Relaxed structures: Pa-3 PdAs2(100) on Pca21 PtGeSe(100)

1 cell of PdAs2(100) on 1 of PtGeSe(100), with [001] along [001]; the film is strained by +1.4% and +0.0% in the plane and −0.2% along its normal. The learned potential PET-MAD placed the film on the substrate, for up to three pairs of terminations. DFT then relaxed up to 6 Å on each side of the interface, with the rest of the substrate held and the rest of the film rigid, and the same atoms of each slab alone.

The interface (16 As, 16 Ge, 8 Pd, 16 Pt and 16 Se atoms), relaxed in r2SCAN+rVV10:
72
Lattice="6.0099 0 0 0 6.0926 0 0 0 48" pbc="T T F"
Se 0.684 0.791 6.712
Ge 2.125 3.661 7.089
Pt 2.97 1.537 7.645
Pt 0.028 4.569 7.594
Se 3.7 5.284 8.05
Ge 5.3 2.258 8.139
Ge 2.276 2.285 9.879
Se 0.669 5.269 9.874
Pt 0.014 1.572 10.47
Pt 3.017 4.526 10.564
Se 3.706 0.821 11.215
Ge 5.282 3.793 11.24
Se 0.693 0.831 12.838
Ge 2.297 3.809 12.825
Pt 0.022 4.51 13.487
Pt 3.027 1.583 13.593
Se 3.698 5.261 14.243
Ge 5.302 2.284 14.255
Ge 2.297 2.284 15.844
Se 0.693 5.261 15.856
Pt 0.022 1.583 16.505
Pt 3.027 4.51 16.612
Se 3.698 0.831 17.261
Ge 5.302 3.809 17.274
Se 0.693 0.831 18.875
Ge 2.297 3.809 18.862
Pt 0.022 4.51 19.524
Pt 3.027 1.583 19.631
Ge 5.302 2.284 20.292
Se 3.698 5.261 20.28
Ge 2.297 2.284 21.881
Se 0.693 5.261 21.894
Pt 0.022 1.583 22.543
Pt 3.027 4.51 22.649
Se 3.698 0.831 23.299
Ge 5.302 3.809 23.311
Se 0.689 0.837 24.9
Ge 2.289 3.809 24.896
Pt 0.019 4.525 25.553
Pt 3.02 1.586 25.661
Ge 5.298 2.288 26.311
Se 3.694 5.265 26.308
Ge 2.317 2.301 27.918
Se 0.77 5.383 27.936
Pt 0.018 1.677 28.597
Pt 3.126 4.504 28.668
Ge 5.429 3.933 29.246
Se 3.667 0.803 29.356
As 3.31 3.676 31.029
As 0.494 1.923 31.058
Pd 2.765 1.301 31.727
Pd 5.668 4.228 31.713
As 5.056 0.492 32.383
As 1.943 5.092 32.387
As 2.034 1.949 34.02
As 5.022 3.552 34.045
Pd 5.733 1.218 34.704
Pd 2.71 4.29 34.685
As 3.43 0.516 35.376
As 0.404 4.981 35.383
As 0.442 1.964 37.008
As 3.447 3.56 37.002
Pd 2.74 1.256 37.679
Pd 5.741 4.27 37.68
As 5.045 0.508 38.337
As 2.038 5.015 38.333
As 2.14 1.952 40.11
As 5.14 3.575 40.109
Pd 5.827 1.193 40.564
Pd 2.815 4.335 40.561
As 3.624 0.442 41.284
As 0.613 5.084 41.286

The slab of Pca21 PtGeSe(100) alone (16 Ge, 16 Pt and 16 Se atoms), relaxed in r2SCAN+rVV10:
48
Lattice="6.0099 0 0 0 6.0926 0 0 0 35.84" pbc="T T F"
Se 0.684 0.791 6.561
Ge 2.125 3.661 6.937
Pt 0.028 4.569 7.442
Pt 2.97 1.537 7.493
Se 3.7 5.284 7.898
Ge 5.3 2.258 7.987
Ge 2.276 2.285 9.728
Se 0.669 5.269 9.722
Pt 0.014 1.572 10.319
Pt 3.017 4.526 10.413
Se 3.706 0.821 11.064
Ge 5.282 3.793 11.089
Se 0.693 0.831 12.686
Ge 2.297 3.809 12.674
Pt 0.022 4.51 13.335
Pt 3.027 1.583 13.442
Ge 5.302 2.284 14.104
Se 3.698 5.261 14.091
Ge 2.297 2.284 15.692
Se 0.693 5.261 15.705
Pt 0.022 1.583 16.354
Pt 3.027 4.51 16.461
Se 3.698 0.831 17.11
Ge 5.302 3.809 17.122
Se 0.693 0.831 18.723
Ge 2.297 3.809 18.711
Pt 0.022 4.51 19.372
Pt 3.027 1.583 19.479
Ge 5.302 2.284 20.141
Se 3.698 5.261 20.128
Ge 2.297 2.284 21.73
Se 0.693 5.261 21.742
Pt 0.022 1.583 22.391
Pt 3.027 4.51 22.498
Se 3.698 0.831 23.147
Ge 5.302 3.809 23.16
Se 0.688 0.824 24.778
Ge 2.288 3.812 24.754
Pt 0.007 4.52 25.419
Pt 2.992 1.584 25.525
Ge 5.246 2.309 26.109
Se 3.661 5.288 26.143
Ge 2.252 2.25 27.836
Se 0.634 5.245 27.966
Pt 5.911 1.496 28.317
Pt 2.976 4.541 28.424
Ge 5.054 3.634 28.909
Se 3.619 0.752 29.285

The strained slab of Pa-3 PdAs2(100) alone (16 As and 8 Pd atoms), relaxed in r2SCAN+rVV10:
24
Lattice="6.0099 0 0 0 6.0926 0 0 0 24" pbc="T T F"
As 0.787 2.076 6.963
As 3.793 3.513 6.962
Pd 2.966 1.291 7.702
Pd 5.971 4.299 7.701
As 5.274 0.575 8.124
As 2.269 5.015 8.123
As 1.957 2.005 9.826
As 4.962 3.584 9.826
Pd 5.695 1.245 10.513
Pd 2.69 4.344 10.511
As 3.379 0.562 11.165
As 0.373 5.027 11.166
As 0.406 1.995 12.819
As 3.411 3.591 12.814
Pd 2.704 1.287 13.49
Pd 5.705 4.302 13.491
As 5.009 0.54 14.148
As 2.003 5.046 14.144
As 2.104 1.983 15.921
As 5.104 3.607 15.92
Pd 5.791 1.225 16.375
Pd 2.779 4.366 16.372
As 3.588 0.474 17.095
As 0.577 5.115 17.097
